Relaxed structures: Ibam V6Si5(110) on P63/mmc Zr(0001)

3 cells of V6Si5(110) on 14 of Zr(0001), with [1-1-3] along [01-10]; the film is strained by +3.9% and −2.6% in the plane and −0.5% along its normal. The learned potential PET-MAD placed the film on the substrate, for up to three pairs of terminations. DFT then relaxed up to 6 Å on each side of the interface, with the rest of the substrate held and the rest of the film rigid, and the same atoms of each slab alone.

The interface (60 Si, 72 V and 70 Zr atoms), relaxed in r2SCAN+rVV10:
202
Lattice="-9.709 -5.6055 0 3.2363 -11.2109 0 0 0 38.4" pbc="T T F"
Zr -4.866 -15.882 6.985
Zr -6.484 -13.08 6.985
Zr -3.248 -13.08 6.985
Zr -0.012 -13.08 6.985
Zr -8.102 -10.277 6.985
Zr -4.866 -10.277 6.985
Zr -1.63 -10.277 6.985
Zr 1.607 -10.277 6.985
Zr -6.484 -7.474 6.985
Zr -3.248 -7.474 6.985
Zr -0.012 -7.474 6.985
Zr -4.866 -4.672 6.985
Zr -1.63 -4.672 6.985
Zr -0.012 -1.869 6.985
Zr -6.472 -14.95 9.412
Zr -4.854 -12.147 9.412
Zr -1.617 -12.147 9.412
Zr -6.472 -9.345 9.412
Zr -3.236 -9.345 9.412
Zr 0.001 -9.345 9.412
Zr -8.09 -6.542 9.412
Zr -4.854 -6.542 9.412
Zr -1.617 -6.542 9.412
Zr 1.619 -6.542 9.412
Zr -6.472 -3.739 9.412
Zr -3.236 -3.739 9.412
Zr 0.001 -3.739 9.412
Zr -1.617 -0.936 9.412
Zr -6.473 -13.079 12.02
Zr -3.236 -13.079 12.02
Zr -8.091 -10.277 12.02
Zr -4.854 -10.277 12.02
Zr -1.618 -10.277 12.02
Zr 1.618 -10.277 12.02
Zr -6.473 -7.474 12.02
Zr -3.236 -7.474 12.02
Zr 0 -7.474 12.02
Zr -8.091 -4.671 12.02
Zr -4.854 -4.671 12.02
Zr -1.618 -4.671 12.02
Zr -3.236 -1.868 12.02
Zr 0 -1.869 12.02
Zr -4.935 -12.158 14.427
Zr -3.088 -9.299 14.431
Zr -0.128 -3.91 14.421
Zr 1.483 -12.076 14.453
Zr -6.778 -9.169 14.517
Zr -7.906 -6.345 14.497
Zr 0.056 -9.362 14.635
Zr 1.556 -6.599 14.586
Zr -3.214 -3.781 14.646
Zr -6.43 -15.037 14.657
Zr -3.296 -14.916 14.691
Zr -1.651 -12.276 14.719
Zr -4.761 -6.63 14.73
Zr -1.57 -6.634 14.651
Zr -4.891 -9.955 16.483
Zr 0.187 -1.939 16.462
Zr -6.651 -13.11 17.09
Zr -3.796 -12.895 17.191
Zr -1.864 -10.494 17.229
Zr 1.83 -10.482 17.177
Zr -8.148 -10.441 17.17
Zr -3.177 -7.579 17.238
Zr -1.62 -5.028 17.243
Zr -6.521 -7.207 17.342
Zr -4.821 -4.319 17.309
Zr -2.632 -2.067 17.311
Zr 0.059 -7.748 17.756
Zr -4.917 -15.635 17.89
Si -1.605 -12.941 18.567
Si -5.74 -11.076 18.624
Si -0.259 -3.321 18.665
Si -4.889 -8.718 18.964
Si -9.064 -6.716 18.975
Si -0.09 -10.136 19.095
Si 2.458 -8.826 19.385
Si -1.772 -6.855 19.523
Si -6.03 -5.16 19.544
Si -3.354 -11.435 19.562
Si -7.613 -9.523 19.726
V -2.435 -9.18 19.93
V -5.264 -13.024 20.035
V -7.463 -12.023 20.02
V 0.14 -5.389 20.021
Si -2.205 -2.041 19.974
V -3.147 -13.992 20.056
V 1.92 -11.087 20.089
V -6.81 -7.345 20.141
V -2.01 -4.431 20.087
V -4.153 -3.545 20.125
V -4.173 -6.756 20.596
V -0.966 -11.835 20.724
V 0.182 -8.371 20.747
V -8.416 -4.899 20.779
V -5.306 -10.068 20.887
V 0.118 -2.512 20.942
V -7.08 -14.356 21.983
V -1.719 -6.902 22.039
Si -4.422 -14.034 22.12
Si -3.593 -8.821 22.136
Si 0.981 -6.512 22.122
V -5.982 -4.942 22.05
Si -3.353 -4.741 22.103
Si -1.755 -13.678 22.22
Si -6.078 -11.91 22.214
V -3.408 -11.58 22.232
Si 0.707 -10.677 22.174
Si -1.482 -9.798 22.151
Si -5.782 -7.975 22.227
Si -7.913 -6.96 22.249
Si -0.677 -4.408 22.241
V -7.735 -9.742 22.299
Si -0.403 -0.48 22.258
V -2.362 -2.306 22.416
V -5.14 -15.954 23.409
V 0.249 -8.485 23.394
V -4.059 -6.647 23.396
V -0.957 -11.82 23.898
V -5.267 -9.977 23.907
V 0.112 -2.502 23.919
V -3.11 -14.016 24.279
V -5.266 -13.08 24.276
V -7.425 -12.147 24.279
V 1.734 -11.254 24.334
V -2.581 -9.386 24.334
V -6.896 -7.517 24.334
V 0.128 -5.606 24.276
V -2.031 -4.673 24.279
V -4.187 -3.737 24.276
Si 2.565 -9.008 24.489
Si -1.75 -7.14 24.489
Si -6.066 -5.271 24.489
Si -3.425 -11.586 24.964
Si -7.74 -9.718 24.964
Si -2.346 -2.244 24.964
Si -0.2 -9.799 25.33
Si -4.515 -7.931 25.33
Si -8.83 -6.062 25.33
Si -4.773 -14.99 25.723
Si 0.621 -7.516 25.723
Si -3.694 -5.648 25.723
Si -1.546 -13.205 26.092
Si -5.861 -11.336 26.092
Si -0.467 -3.862 26.092
Si 2.184 -10.189 26.543
Si -2.131 -8.321 26.543
Si -6.446 -6.452 26.543
V -6.704 -13.532 26.716
V -1.31 -6.058 26.716
V -5.625 -4.19 26.716
V 0.303 -11.734 26.76
V -1.865 -10.8 26.757
V -4.012 -9.866 26.76
V -6.18 -8.932 26.757
V -8.327 -7.998 26.76
V -0.786 -1.458 26.757
V -3.998 -12.984 27.133
V 1.396 -5.51 27.133
V -2.919 -3.641 27.133
V 0.185 -8.821 27.641
V -4.13 -6.953 27.641
V -8.445 -5.084 27.641
V -1.556 -13.223 28.709
V -5.871 -11.354 28.709
V -0.477 -3.88 28.709
Si -3.257 -11.159 28.754
Si -7.572 -9.291 28.754
Si -2.179 -1.817 28.754
Si -3.488 -14.982 28.861
Si -5.653 -14.104 28.864
Si -0.575 -10.753 28.891
Si -4.89 -8.884 28.891
Si 1.906 -7.508 28.861
Si -9.205 -7.016 28.891
Si -0.259 -6.63 28.864
Si -2.409 -5.64 28.861
Si -4.574 -4.761 28.864
V 2.058 -10.558 28.965
V -2.257 -8.69 28.965
V -6.572 -6.822 28.965
V -3.97 -12.936 30.313
V 0.231 -8.758 30.331
V -4.084 -6.89 30.331
V 1.423 -5.462 30.313
V -8.399 -5.021 30.331
V -2.892 -3.593 30.313
V 0.321 -11.893 30.84
V -3.994 -10.025 30.84
V -8.309 -8.156 30.84
V -6.772 -13.714 30.933
V -1.968 -10.903 30.887
V -6.283 -9.035 30.887
V -1.378 -6.24 30.933
V -5.694 -4.372 30.933
V -0.889 -1.561 30.887
Si -1.613 -13.36 31.301
Si -5.928 -11.492 31.301
Si -0.534 -4.018 31.301
Si 2.149 -10.314 31.459
Si -2.166 -8.446 31.459
Si -6.482 -6.577 31.459

The strained slab of Ibam V6Si5(110) alone (60 Si and 72 V atoms), relaxed in r2SCAN+rVV10:
132
Lattice="-9.709 -5.6055 0 3.2363 -11.2109 0 0 0 25.92" pbc="T T F"
Si -1.339 -12.784 6.512
Si -5.654 -10.915 6.512
Si -0.26 -3.441 6.512
Si -0.743 -10.524 6.842
Si -5.058 -8.656 6.842
Si 0.336 -1.182 6.842
Si -7.104 -14.417 7.535
Si -1.71 -6.943 7.535
Si -6.025 -5.074 7.535
Si -3.311 -11.402 7.592
Si -7.626 -9.534 7.592
Si -2.232 -2.06 7.592
V -3.03 -13.831 8.044
V -7.343 -11.963 8.044
V 1.77 -11.033 7.986
V -2.545 -9.164 7.986
V -6.86 -7.296 7.986
V -1.95 -4.489 8.044
V -5.254 -12.866 8.076
V 0.14 -5.392 8.076
V -4.175 -3.524 8.076
V 0.125 -8.704 8.508
V -4.189 -6.835 8.508
V -8.505 -4.967 8.508
V -1.021 -11.901 8.863
V -5.336 -10.032 8.864
V 0.058 -2.558 8.863
V -7.074 -14.34 10.02
Si -4.43 -14.096 10.031
V -1.68 -6.866 10.02
Si 0.964 -6.622 10.031
V -5.995 -4.998 10.02
Si -3.351 -4.754 10.031
Si 0.679 -10.689 10.137
Si -1.511 -9.799 10.126
Si -3.636 -8.82 10.137
Si -5.826 -7.931 10.126
Si -7.951 -6.952 10.137
Si -0.432 -0.457 10.126
Si -1.758 -13.745 10.222
Si -6.073 -11.876 10.223
V -3.422 -11.602 10.217
V -7.737 -9.733 10.217
Si -0.679 -4.402 10.222
V -2.343 -2.259 10.217
V -5.165 -15.986 11.34
V 0.229 -8.512 11.34
V -4.086 -6.643 11.34
V -0.98 -11.842 11.87
V -5.295 -9.973 11.87
V 0.099 -2.5 11.87
V -3.127 -14.035 12.226
V -5.283 -13.099 12.223
V -7.442 -12.167 12.226
V 0.111 -5.625 12.223
V -2.048 -4.693 12.226
V -4.204 -3.757 12.223
V 1.717 -11.273 12.281
V -2.598 -9.405 12.281
V -6.913 -7.537 12.281
Si 2.548 -9.028 12.436
Si -1.767 -7.159 12.436
Si -6.082 -5.291 12.436
Si -3.442 -11.606 12.911
Si -7.757 -9.737 12.911
Si -2.363 -2.263 12.911
Si -0.217 -9.819 13.277
Si -4.532 -7.95 13.277
Si -8.847 -6.082 13.277
Si -4.79 -15.01 13.669
Si 0.604 -7.536 13.669
Si -3.711 -5.667 13.669
Si -1.563 -13.224 14.039
Si -5.878 -11.356 14.039
Si -0.484 -3.882 14.039
Si 2.167 -10.209 14.49
Si -2.148 -8.34 14.49
Si -6.463 -6.472 14.49
V -6.721 -13.552 14.663
V 0.286 -11.754 14.707
V -1.882 -10.82 14.704
V -4.029 -9.886 14.707
V -6.197 -8.951 14.704
V -8.344 -8.017 14.707
V -1.327 -6.078 14.663
V -5.642 -4.209 14.663
V -0.803 -1.477 14.704
V -4.015 -13.003 15.08
V 1.379 -5.529 15.08
V -2.936 -3.661 15.08
V 0.168 -8.841 15.588
V -4.147 -6.972 15.588
V -8.462 -5.104 15.588
V -1.573 -13.242 16.656
V -5.888 -11.374 16.656
Si -3.274 -11.179 16.701
Si -7.589 -9.31 16.701
V -0.494 -3.9 16.656
Si -2.195 -1.836 16.701
Si -3.505 -15.001 16.808
Si -5.67 -14.123 16.811
Si -0.592 -10.772 16.838
Si -4.907 -8.904 16.838
Si 1.889 -7.528 16.808
Si -9.222 -7.035 16.838
Si -0.276 -6.649 16.811
Si -2.426 -5.659 16.808
Si -4.591 -4.781 16.811
V 2.041 -10.578 16.912
V -2.274 -8.709 16.912
V -6.589 -6.841 16.912
V -3.987 -12.955 18.26
V 0.214 -8.778 18.277
V -4.101 -6.909 18.277
V 1.407 -5.481 18.26
V -8.416 -5.041 18.277
V -2.908 -3.613 18.26
V 0.304 -11.913 18.787
V -1.985 -10.923 18.834
V -4.011 -10.044 18.787
V -6.3 -9.054 18.834
V -8.326 -8.176 18.787
V -0.906 -1.58 18.834
V -6.789 -13.734 18.88
V -1.395 -6.26 18.88
V -5.71 -4.391 18.88
Si -1.629 -13.38 19.248
Si -5.945 -11.511 19.248
Si -0.551 -4.037 19.248
Si 2.132 -10.334 19.406
Si -2.183 -8.465 19.406
Si -6.498 -6.597 19.406

The interface (60 Si, 72 V and 70 Zr atoms), relaxed in r2SCAN+rVV10:
202
Lattice="-9.709 -5.6055 0 3.2363 -11.2109 0 0 0 38.4" pbc="T T F"
Zr -4.866 -15.882 6.72
Zr -6.484 -13.08 6.72
Zr -3.248 -13.08 6.72
Zr -0.012 -13.08 6.72
Zr -8.102 -10.277 6.72
Zr -4.866 -10.277 6.72
Zr -1.63 -10.277 6.72
Zr 1.607 -10.277 6.72
Zr -6.484 -7.474 6.72
Zr -3.248 -7.474 6.72
Zr -0.012 -7.474 6.72
Zr -4.866 -4.672 6.72
Zr -1.63 -4.672 6.72
Zr -0.012 -1.869 6.72
Zr -6.472 -14.95 9.147
Zr -4.854 -12.147 9.147
Zr -1.617 -12.147 9.147
Zr -6.472 -9.345 9.147
Zr -3.236 -9.345 9.147
Zr 0.001 -9.345 9.147
Zr -8.09 -6.542 9.147
Zr -4.854 -6.542 9.147
Zr -1.617 -6.542 9.147
Zr 1.619 -6.542 9.147
Zr -6.472 -3.739 9.147
Zr -3.236 -3.739 9.147
Zr 0.001 -3.739 9.147
Zr -1.617 -0.936 9.147
Zr -6.473 -13.079 11.755
Zr -3.236 -13.079 11.755
Zr -8.091 -10.277 11.755
Zr -4.854 -10.277 11.755
Zr -1.618 -10.277 11.755
Zr 1.618 -10.277 11.755
Zr -6.473 -7.474 11.755
Zr -3.236 -7.474 11.755
Zr 0 -7.474 11.755
Zr -8.091 -4.671 11.755
Zr -4.854 -4.671 11.755
Zr -1.618 -4.671 11.755
Zr -3.236 -1.868 11.755
Zr 0 -1.869 11.755
Zr -6.568 -14.993 14.188
Zr -3.172 -14.831 14.244
Zr -1.647 -6.551 14.219
Zr -4.808 -12.136 14.34
Zr -3.233 -9.354 14.301
Zr 0.038 -9.382 14.349
Zr -8.08 -6.59 14.288
Zr 1.584 -6.419 14.296
Zr 0.018 -3.803 14.331
Zr -3.188 -3.736 14.312
Zr -1.626 -12.201 14.366
Zr -4.962 -6.574 14.375
Zr -1.622 -0.945 14.379
Zr -6.546 -9.294 14.494
Zr -4.773 -15.735 16.544
Zr -6.587 -13.208 16.577
Zr -0.041 -7.523 16.77
Zr -3.144 -7.432 16.759
Zr -1.657 -4.714 16.838
Zr -4.813 -4.547 16.789
Zr 0.005 -1.992 16.807
Zr -1.665 -10.366 16.858
Zr -4.816 -10.183 16.861
Zr -3.202 -1.849 16.96
Zr -3.375 -13.043 17.11
Zr 1.809 -10.341 17.068
Zr -6.59 -7.326 17.207
Zr -7.966 -10.432 17.342
Si -8.726 -5.824 18.741
Si -5.923 -12 18.862
Si -0.048 -9.455 18.859
Si -1.64 -13.968 18.97
Si -4.478 -7.619 18.963
Si -0.421 -4.642 19.14
V -5.695 -14.524 19.165
V 1.844 -7.897 19.235
V -6.793 -4.296 19.243
V -0.856 -11.694 19.292
V -5.317 -9.773 19.436
V -0.315 -7.01 19.382
V -2.471 -6.09 19.374
V -4.607 -5.218 19.394
V 0.356 -2.453 19.39
V -2.507 -9.177 19.829
V -2.475 -3.189 19.832
V -3.589 -12.435 19.933
V 1.823 -11.125 19.883
V -6.803 -7.419 20.066
V -7.865 -10.632 20.158
V -8.617 -5.554 21.246
Si -7.048 -14.682 21.273
V -0.011 -9.366 21.324
Si -6.002 -5.31 21.348
Si -4.369 -14.322 21.384
Si 0.18 -12.375 21.361
Si -1.943 -11.302 21.383
Si -4.121 -10.444 21.405
V -4.269 -7.369 21.371
Si -1.652 -7.244 21.367
Si -0.876 -2.009 21.391
V -6.058 -12.217 21.506
Si -8.451 -8.628 21.513
Si 1.032 -6.927 21.463
Si -3.261 -4.927 21.472
Si -6.261 -9.46 21.555
V -0.661 -4.823 21.639
V -4.989 -2.89 21.551
V 1.91 -11.018 22.596
V -2.402 -9.153 22.63
V -6.709 -7.225 22.652
V -3.588 -12.44 23.087
V -7.94 -10.638 23.133
V -2.513 -3.08 23.095
V -5.741 -14.639 23.467
V -0.901 -11.895 23.537
V 1.809 -8.105 23.489
V -0.341 -7.16 23.514
V -2.517 -6.223 23.495
V -4.665 -5.291 23.497
V -6.834 -4.343 23.485
V -5.189 -10.045 23.597
V 0.153 -2.553 23.583
Si -0.074 -9.634 23.74
Si -8.713 -5.891 23.714
Si -4.388 -7.765 23.758
Si -6.062 -12.232 24.19
Si -0.668 -4.758 24.19
Si -4.983 -2.89 24.19
Si -2.836 -10.445 24.557
Si -7.151 -8.577 24.557
Si -1.758 -1.103 24.557
Si 2.299 -10.03 24.949
Si -2.016 -8.162 24.949
Si -6.331 -6.294 24.949
Si -4.183 -13.851 25.318
Si 1.211 -6.377 25.318
Si -3.104 -4.508 25.318
Si -0.465 -10.821 25.793
Si -4.78 -8.953 25.793
Si -9.095 -7.084 25.793
V 0.365 -8.574 25.947
V -3.95 -6.705 25.947
V -8.265 -4.837 25.947
V -2.344 -12.357 26.001
V -4.5 -11.421 25.999
V -6.659 -10.489 26.001
V 0.894 -3.947 25.999
V -1.265 -3.015 26.001
V -3.421 -2.078 25.999
V -6.634 -13.613 26.359
V -1.24 -6.139 26.359
V -5.555 -4.271 26.359
V 1.853 -11.35 26.864
V -2.462 -9.481 26.864
V -6.778 -7.613 26.864
V -4.214 -13.863 27.975
Si -1.571 -13.585 27.994
Si -5.886 -11.716 27.994
V 1.18 -6.389 27.975
V -3.135 -4.521 27.975
Si -0.492 -4.242 27.994
Si -6.128 -15.682 28.097
Si 1.403 -9.183 28.082
Si -0.734 -8.209 28.097
Si -2.912 -7.315 28.082
Si -5.049 -6.34 28.097
Si -7.227 -5.446 28.082
Si -3.2 -11.369 28.175
V -0.552 -11.106 28.188
Si -7.515 -9.5 28.175
V -4.867 -9.237 28.188
V -9.182 -7.369 28.188
Si -2.121 -2.026 28.175
V -6.605 -13.564 29.362
V -1.211 -6.09 29.362
V -5.526 -4.222 29.362
V 1.927 -11.213 29.719
V -2.388 -9.344 29.719
V -6.703 -7.476 29.719
V -2.379 -12.6 30.155
V -4.627 -11.624 30.169
V -6.694 -10.732 30.155
V 0.315 -8.82 30.239
V -4 -6.952 30.239
V -8.315 -5.083 30.239
V 0.767 -4.15 30.169
V -1.3 -3.258 30.155
V -3.548 -2.281 30.169
Si -4.311 -14.057 30.575
Si 1.083 -6.583 30.575
Si -3.232 -4.714 30.575
Si -0.53 -11.041 30.65
Si -4.845 -9.173 30.65
Si -9.16 -7.304 30.65
Si -6.955 -14.944 31.319
Si -1.561 -7.47 31.319
Si -5.876 -5.602 31.319
Si -6.32 -12.673 31.711
Si -0.926 -5.199 31.711
Si -5.241 -3.331 31.711

The strained slab of Ibam V6Si5(110) alone (60 Si and 72 V atoms), relaxed in r2SCAN+rVV10:
132
Lattice="-9.709 -5.6055 0 3.2363 -11.2109 0 0 0 25.92" pbc="T T F"
Si -0.036 -9.479 6.449
Si -4.351 -7.611 6.449
Si -8.666 -5.743 6.45
Si -1.686 -13.942 6.624
Si -6.001 -12.073 6.624
Si -0.607 -4.599 6.623
V -0.834 -11.701 6.996
V -5.148 -9.833 6.996
V 0.244 -2.359 6.996
V -5.679 -14.519 7.088
V 1.809 -7.966 7.133
V -0.285 -7.044 7.088
V -2.506 -6.097 7.133
V -4.601 -5.176 7.088
V -6.821 -4.229 7.133
V -3.647 -12.51 7.645
V 1.854 -11.068 7.602
V -7.963 -10.642 7.645
V -2.461 -9.2 7.602
V -6.776 -7.331 7.602
V -2.568 -3.168 7.645
V 0.026 -9.303 9.002
V -4.29 -7.437 9.002
V -8.604 -5.567 9.002
Si -7.041 -14.714 9.066
Si 0.182 -12.331 9.062
Si -1.954 -11.339 9.059
Si -4.133 -10.462 9.063
Si -6.27 -9.471 9.058
Si -8.448 -8.594 9.062
Si -1.647 -7.24 9.066
Si -5.962 -5.372 9.067
Si -0.876 -1.997 9.059
Si -4.358 -14.294 9.192
Si 1.036 -6.819 9.192
Si -3.28 -4.952 9.192
V -6.063 -12.258 9.272
V -0.669 -4.783 9.272
V -4.985 -2.916 9.273
V 1.908 -11.038 10.315
V -2.407 -9.169 10.315
V -6.722 -7.301 10.315
V -3.589 -12.433 10.798
V -7.904 -10.564 10.799
V -2.51 -3.09 10.799
V -5.738 -14.645 11.203
V -0.902 -11.902 11.232
V -5.217 -10.033 11.231
V 1.801 -8.101 11.2
V -0.345 -7.171 11.203
V -2.514 -6.232 11.2
V -4.659 -5.302 11.204
V -6.829 -4.364 11.2
V 0.177 -2.559 11.232
Si -0.075 -9.642 11.431
Si -4.39 -7.773 11.431
Si -8.705 -5.904 11.431
Si -6.06 -12.238 11.884
Si -0.666 -4.764 11.884
Si -4.982 -2.895 11.884
Si -2.835 -10.451 12.251
Si -7.15 -8.582 12.251
Si -1.756 -1.108 12.251
Si 2.3 -10.036 12.643
Si -2.015 -8.168 12.643
Si -6.33 -6.299 12.643
Si -4.182 -13.857 13.012
Si 1.212 -6.383 13.012
Si -3.103 -4.514 13.012
Si -0.464 -10.827 13.487
Si -4.779 -8.959 13.487
Si -9.094 -7.09 13.487
V 0.366 -8.579 13.641
V -3.949 -6.711 13.641
V -8.264 -4.842 13.641
V -2.342 -12.363 13.695
V -4.499 -11.426 13.693
V -6.657 -10.494 13.695
V 0.895 -3.952 13.693
V -1.264 -3.02 13.695
V -3.42 -2.084 13.693
V -6.632 -13.619 14.053
V -1.238 -6.145 14.053
V -5.554 -4.277 14.053
V 1.854 -11.355 14.558
V -2.461 -9.487 14.558
V -6.776 -7.618 14.558
V -4.212 -13.869 15.669
Si -1.569 -13.59 15.688
Si -5.884 -11.722 15.688
V 1.182 -6.395 15.669
V -3.134 -4.526 15.669
Si -0.491 -4.248 15.688
Si -6.126 -15.688 15.791
Si 1.405 -9.189 15.776
Si -0.732 -8.214 15.791
Si -2.91 -7.32 15.776
Si -5.047 -6.346 15.791
Si -7.225 -5.452 15.776
Si -3.199 -11.374 15.869
V -0.55 -11.111 15.882
Si -7.514 -9.506 15.869
V -4.865 -9.243 15.882
V -9.18 -7.374 15.882
Si -2.12 -2.032 15.869
V -6.604 -13.57 17.056
V -1.21 -6.096 17.056
V -5.525 -4.227 17.056
V 1.928 -11.219 17.413
V -2.387 -9.35 17.413
V -6.702 -7.482 17.413
V -2.377 -12.606 17.849
V -6.693 -10.738 17.849
V -1.299 -3.264 17.849
V -4.625 -11.63 17.863
V 0.317 -8.826 17.933
V -3.999 -6.957 17.933
V -8.314 -5.089 17.933
V 0.769 -4.156 17.863
V -3.547 -2.287 17.863
Si -4.309 -14.062 18.269
Si -0.529 -11.047 18.344
Si -4.844 -9.178 18.344
Si -9.159 -7.31 18.344
Si 1.085 -6.588 18.269
Si -3.231 -4.72 18.269
Si -6.954 -14.95 19.013
Si -1.56 -7.476 19.013
Si -5.875 -5.607 19.013
Si -6.319 -12.679 19.405
Si -0.925 -5.205 19.405
Si -5.24 -3.337 19.405
